Relaxed point defects in La2Mo3O12 (C2/c)

Each is one defect in a periodic cell, named by the atoms that it adds and removes. Nearby atoms may have rearranged, and its site needn't be the most stable one. Unless it was free, the lattice is the bulk crystal's, which may come from another functional.

One interstitial Cu atom (CuLa12Mo18O72, charge +3), loosely relaxed in r2SCAN:
103
Lattice="0 11.9087 0 3.7713 0 -11.4285 -11.3906 5.9543 -0.0007" pbc="T T T"
O 3.091 3.201 -11.082
O -1.336 6.576 -10.987
O 2.558 12.363 -11.009
O -5.177 12.526 -10.856
O -4.57 15.147 -10.935
Mo -2.739 7.633 -10.557
O -0.564 9.336 -10.622
Mo 0.953 13.018 -10.56
Mo -6.654 13.521 -10.576
O -4.259 6.777 -10.466
La 1.025 7.294 -10.505
O 3.341 6.536 -10.368
La -6.619 7.494 -10.429
La -2.906 13.508 -10.37
O 2.47 9.474 -10.178
O -5.179 9.554 -10.077
O -1.412 3.59 -10.047
O -0.352 11.822 -9.914
Cu 0.185 10.236 -9.181
O 1.195 2.049 -9.121
O -3.348 11.469 -9.018
O -6.724 14.518 -9.038
O -7.12 5.482 -8.932
O 0.343 5.587 -8.945
O -2.516 8.293 -8.95
Mo -0.992 4.523 -8.558
Mo -4.754 10.52 -8.61
Mo -8.237 16.132 -8.641
O 0.575 8.595 -8.356
O -6.073 11.621 -8.273
O -7.003 8.334 -8.166
O 1.531 11.102 -8.24
O -2.362 5.504 -8.139
O -3.198 14.283 -8.107
O -0.502 3.552 -7.124
O -4.379 9.567 -7.13
O 2.227 6.824 -7.032
O -8.004 15.45 -6.998
O -1.415 12.564 -6.887
O -5.282 6.676 -6.836
La 0.933 1.444 -6.733
La -2.958 7.442 -6.712
Mo 0.787 7.721 -6.7
La -6.654 13.386 -6.695
Mo -6.76 7.582 -6.592
Mo -2.891 13.469 -6.57
O -0.548 6.6 -6.273
O -1.239 9.232 -6.273
O -8.176 6.48 -6.244
O -8.843 9.129 -6.206
O -4.34 12.435 -6.188
O -5.056 15.135 -6.127
O 1.236 8.723 -5.352
O -2.497 2.704 -5.291
O -6.373 8.727 -5.291
O -7.11 11.398 -5.31
O 0.529 11.395 -5.25
O -3.271 5.432 -5.225
Mo -8.507 10.299 -4.913
Mo -0.926 10.354 -4.927
Mo -4.707 4.379 -4.84
La -0.942 4.51 -4.717
O 1.413 5.265 -4.738
La -4.777 10.478 -4.687
La -8.509 16.442 -4.663
O -6.182 5.287 -4.581
O -2.402 11.241 -4.634
O 0.544 2.45 -4.367
O -3.322 8.4 -4.342
O -7.118 14.343 -4.324
O -0.676 9.504 -3.407
O -4.439 3.577 -3.291
O -9.051 6.469 -3.258
O -8.255 9.578 -3.32
O -1.516 6.419 -3.237
O -5.342 12.39 -3.248
Mo -2.877 7.443 -2.872
Mo -10.411 7.481 -2.877
Mo -6.689 13.416 -2.839
O -4.212 6.408 -2.469
O -8.038 12.386 -2.451
O -0.356 12.376 -2.507
O -1.253 3.573 -2.431
O -8.88 15.543 -2.385
O -4.972 9.658 -2.257
O -9.981 8.412 -1.382
O -2.486 8.387 -1.368
O -6.308 14.386 -1.359
La -0.882 10.402 -1.174
O -10.829 11.239 -1.172
O -7.051 5.258 -1.088
La -8.526 10.473 -1.057
La -4.756 4.426 -1.048
Mo -0.929 4.387 -0.914
O -3.277 11.291 -0.916
Mo -8.558 16.311 -0.841
Mo -4.791 10.413 -0.713
O -2.457 5.31 -0.504
O -10.009 5.421 -0.476
O -6.115 11.577 -0.495
O -10.805 14.491 -0.541
O -3.573 2.153 -0.283
O -6.68 8.955 -0.328

One interstitial Cu atom (CuLa12Mo18O72, charge -1, atomic moments summing to 1.8 μB), loosely relaxed in r2SCAN:
103
Lattice="0 11.9087 0 3.7713 0 -11.4285 -11.3906 5.9543 -0.0007" pbc="T T T"
O 3.129 3.317 -10.991
O -1.114 6.467 -10.964
Mo -2.877 7.178 -11.002
O -0.597 9.444 -10.902
O 2.397 12.427 -10.902
O -5.128 12.451 -10.906
O -4.426 15.311 -10.903
Mo 0.898 1.476 -10.592
O -4.558 6.351 -10.591
Mo -6.69 13.342 -10.555
La 0.942 7.408 -10.381
La -6.691 7.475 -10.369
O -0.582 12.432 -10.362
La -2.892 13.361 -10.399
O 3.237 6.463 -10.223
O -5.301 9.533 -10.203
O -1.356 3.473 -10.071
O 2.416 9.513 -10.039
Cu -1.976 9.757 -9.545
O -2.726 7.949 -9.229
O 1.114 2.316 -9.058
O -3.192 11.188 -9.124
O -6.445 14.265 -9.079
O 0.471 5.441 -8.921
O -7.23 5.546 -8.883
Mo -0.89 4.407 -8.59
Mo -4.776 10.363 -8.627
Mo 2.818 10.442 -8.548
O -2.259 5.395 -8.194
O 1.433 11.448 -8.181
O -6.088 11.505 -8.19
O -6.957 8.358 -8.077
O 0.577 8.352 -8.121
O -3.228 14.193 -8.134
O -0.52 3.484 -7.078
O -8.162 15.442 -7.078
O -4.286 9.523 -7.043
O -5.238 6.598 -6.86
La -2.897 7.434 -6.927
O -1.429 12.543 -6.841
O -9.046 12.629 -6.833
La -6.672 13.352 -6.793
La 0.923 1.455 -6.727
Mo -6.708 7.506 -6.557
Mo 0.867 7.575 -6.562
Mo -2.904 13.455 -6.567
O -8.169 6.473 -6.186
O -0.562 6.516 -6.204
O -1.281 9.205 -6.194
O -4.349 12.449 -6.156
O -5.129 15.177 -6.155
O -8.88 9.184 -6.146
O -2.553 2.728 -5.307
O -3.289 5.442 -5.288
O 1.23 8.711 -5.251
O -7.094 11.375 -5.257
O -6.339 8.623 -5.245
O 0.513 11.379 -5.212
Mo -4.739 4.424 -4.881
Mo -0.924 10.318 -4.867
Mo -8.542 10.353 -4.867
La -0.986 4.519 -4.721
La -4.753 10.415 -4.736
O -6.217 5.329 -4.581
O 1.367 5.305 -4.619
O -2.398 11.223 -4.597
La -8.552 16.434 -4.582
O 0.44 2.464 -4.381
O -3.267 8.393 -4.347
O -7.112 14.367 -4.277
O -4.434 3.62 -3.346
O -9.146 6.542 -3.274
O -0.665 9.512 -3.317
O -8.271 9.573 -3.314
O -5.347 12.342 -3.266
O -1.509 6.415 -3.237
Mo 0.856 1.552 -2.872
Mo -2.865 7.453 -2.871
Mo -6.673 13.395 -2.826
O -4.221 6.415 -2.532
O -8.075 12.424 -2.467
O -0.451 12.372 -2.497
O -1.164 3.615 -2.403
O -4.949 9.596 -2.35
O -8.616 15.974 -2.182
O -10.088 8.417 -1.381
O -2.477 8.379 -1.36
O -6.216 14.324 -1.345
O -3.239 11.408 -1.203
O -10.845 11.348 -1.096
La -4.686 4.474 -1.037
La -8.549 10.439 -1.017
La -0.955 10.406 -1.038
Mo -0.928 4.45 -0.866
O -6.854 5.556 -0.873
Mo -4.718 10.515 -0.88
O -6.971 8.565 -0.579
O -6.261 11.46 -0.631
O -3.186 2.605 -0.467
Mo -8.54 4.74 -0.529
O -2.418 5.424 -0.543
O -10.865 14.432 -0.432
O -10.259 17.292 -0.404

One interstitial Cu atom (CuLa12Mo18O72, atomic moments summing to 0.9 μB), loosely relaxed in r2SCAN:
103
Lattice="0 11.9087 0 3.7713 0 -11.4285 -11.3906 5.9543 -0.0007" pbc="T T T"
O 3.147 3.319 -10.982
O -1.122 6.486 -10.96
Mo -2.888 7.192 -10.998
O -0.603 9.469 -10.887
O -5.114 12.423 -10.905
O 2.375 12.412 -10.903
O -4.433 15.328 -10.896
Mo 0.88 1.471 -10.59
O -4.575 6.368 -10.592
Mo -6.687 13.319 -10.563
La -6.735 7.423 -10.381
La 0.942 7.406 -10.379
O -0.608 12.436 -10.357
La -2.893 13.42 -10.431
O 3.246 6.437 -10.218
O -1.351 3.479 -10.078
O -5.247 9.482 -10.103
O 2.409 9.501 -10.036
Cu -1.98 9.754 -9.511
O -2.723 7.958 -9.211
O 1.109 2.31 -9.059
O -3.19 11.224 -9.093
O -6.439 14.227 -9.076
O 0.471 5.441 -8.917
O -7.242 5.53 -8.884
Mo -0.883 4.4 -8.588
Mo -4.719 10.379 -8.645
Mo 2.803 10.43 -8.545
O -5.955 11.541 -8.262
O -2.26 5.382 -8.197
O 1.424 11.438 -8.175
O -6.972 8.331 -8.093
O 0.576 8.353 -8.116
O -3.224 14.179 -8.137
O -0.518 3.478 -7.076
O -4.347 9.467 -7.149
O -8.162 15.441 -7.069
O -5.233 6.589 -6.866
La -2.867 7.373 -6.914
O -1.434 12.532 -6.841
O -9.027 12.638 -6.84
La -6.671 13.411 -6.758
La 0.918 1.452 -6.724
Mo -6.704 7.496 -6.568
Mo 0.875 7.569 -6.564
Mo -2.905 13.445 -6.566
O -8.165 6.475 -6.178
O -0.553 6.505 -6.207
O -8.876 9.189 -6.155
O -1.311 9.202 -6.204
O -4.349 12.419 -6.171
O -5.118 15.172 -6.151
O -2.552 2.716 -5.306
O -3.28 5.435 -5.282
O -6.313 8.636 -5.279
O 1.219 8.711 -5.256
O -7.072 11.385 -5.303
O 0.499 11.374 -5.21
Mo -4.734 4.423 -4.874
Mo -0.938 10.311 -4.873
Mo -8.528 10.369 -4.893
La -0.979 4.51 -4.709
La -4.761 10.425 -4.687
O -6.214 5.325 -4.581
O 1.382 5.312 -4.628
O -2.411 11.219 -4.594
La -8.563 16.444 -4.583
O 0.447 2.463 -4.371
O -3.285 8.398 -4.353
O -7.114 14.375 -4.289
O -4.433 3.617 -3.342
O -9.15 6.537 -3.265
O -0.676 9.508 -3.324
O -8.233 9.6 -3.336
O -5.355 12.349 -3.261
O -1.509 6.424 -3.241
Mo 0.857 1.553 -2.861
Mo -2.868 7.458 -2.876
Mo -6.677 13.411 -2.832
O -4.219 6.416 -2.538
O -8.078 12.437 -2.479
O -0.452 12.38 -2.476
O -1.154 3.623 -2.386
O -4.972 9.602 -2.333
O -8.605 15.974 -2.172
O -10.068 8.425 -1.375
O -2.492 8.385 -1.362
O -6.225 14.342 -1.354
O -3.265 11.422 -1.211
La -8.552 10.453 -1.071
O -10.831 11.355 -1.087
La -4.681 4.495 -1.037
La -0.973 10.394 -1.043
Mo -0.919 4.457 -0.852
O -6.86 5.578 -0.868
Mo -4.733 10.528 -0.868
O -6.991 8.585 -0.559
O -6.28 11.467 -0.614
O -3.192 2.607 -0.459
Mo -8.543 4.751 -0.531
O -2.413 5.427 -0.535
O -10.868 14.419 -0.424
O -10.268 17.276 -0.402

One interstitial Cu atom (CuLa12Mo18O72, charge +2, atomic moments summing to 1 μB), loosely relaxed in r2SCAN:
103
Lattice="0 11.9087 0 3.7713 0 -11.4285 -11.3906 5.9543 -0.0007" pbc="T T T"
O 3.091 3.176 -11.068
O -1.33 6.544 -10.971
O -4.443 15.149 -10.975
O 2.479 12.318 -10.893
O -5.117 12.437 -10.943
O -0.54 9.35 -10.73
Mo -2.762 7.578 -10.565
Mo -6.602 13.429 -10.581
Mo 0.899 13.118 -10.528
O -4.267 6.698 -10.4
La 1.02 7.328 -10.427
La -6.628 7.458 -10.416
La -2.861 13.414 -10.389
O 3.318 6.538 -10.329
O -5.163 9.488 -10.074
O -1.409 3.556 -10.046
O 2.536 9.47 -10.004
O -0.481 12.017 -9.994
O 1.146 2.157 -9.09
Cu -0.067 10.332 -9.111
O -6.374 14.264 -9.051
O -2.517 8.312 -8.983
O -3.354 11.427 -8.991
O -7.155 5.556 -8.889
O 0.348 5.55 -8.942
Mo -0.991 4.493 -8.561
Mo -4.742 10.439 -8.597
Mo -8.451 16.379 -8.549
O 0.469 8.624 -8.263
O -2.353 5.496 -8.163
O 1.395 11.31 -8.178
O -6.082 11.495 -8.249
O -6.965 8.338 -8.139
O -3.146 14.24 -8.105
O -0.521 3.551 -7.097
O 2.228 6.84 -7.06
O -4.351 9.507 -7.102
O -8.058 15.459 -7.08
O -5.247 6.624 -6.862
O -1.406 12.497 -6.872
La -6.654 13.373 -6.753
La 0.91 1.468 -6.705
La -2.927 7.431 -6.722
Mo 0.78 7.723 -6.685
Mo -6.729 7.523 -6.599
Mo -2.879 13.421 -6.57
O -8.177 6.447 -6.267
O -0.563 6.601 -6.258
O -8.86 9.138 -6.191
O -1.276 9.259 -6.199
O -4.354 12.414 -6.207
O -5.073 15.14 -6.139
O -2.489 2.658 -5.295
O -6.355 8.651 -5.291
O 1.237 8.737 -5.339
O -7.116 11.379 -5.335
O -3.265 5.414 -5.24
O 0.517 11.413 -5.187
Mo -4.722 4.388 -4.859
Mo -8.527 10.315 -4.913
Mo -0.948 10.382 -4.865
La -0.962 4.506 -4.704
O 1.39 5.279 -4.727
La -4.782 10.44 -4.69
O -6.196 5.305 -4.597
O -2.429 11.273 -4.583
La -8.52 16.426 -4.643
O 0.522 2.446 -4.33
O -3.301 8.39 -4.331
O -7.108 14.339 -4.35
O -4.445 3.592 -3.313
O -0.699 9.53 -3.344
O -8.248 9.577 -3.335
O -5.347 12.351 -3.278
O -1.509 6.431 -3.231
O -9.055 6.455 -3.247
Mo -10.423 7.458 -2.855
Mo -6.685 13.395 -2.872
Mo -2.859 7.46 -2.844
O -4.188 6.41 -2.458
O -8.043 12.373 -2.493
O -1.283 3.605 -2.41
O -0.366 12.363 -2.448
O -8.866 15.533 -2.381
O -4.93 9.572 -2.297
O -9.985 8.398 -1.377
O -6.266 14.343 -1.394
O -2.44 8.374 -1.324
O -7.047 5.278 -1.124
La -0.871 10.395 -1.078
La -8.514 10.451 -1.059
O -10.843 11.234 -1.136
La -4.748 4.43 -1.039
O -3.281 11.318 -1.007
Mo -0.946 4.389 -0.877
Mo -4.751 10.391 -0.772
Mo -8.54 16.31 -0.837
O -2.458 5.328 -0.46
O -6.155 11.482 -0.537
O -10.754 14.555 -0.451
O -10 5.417 -0.449
O -6.759 8.832 -0.374
O -3.482 2.266 -0.33
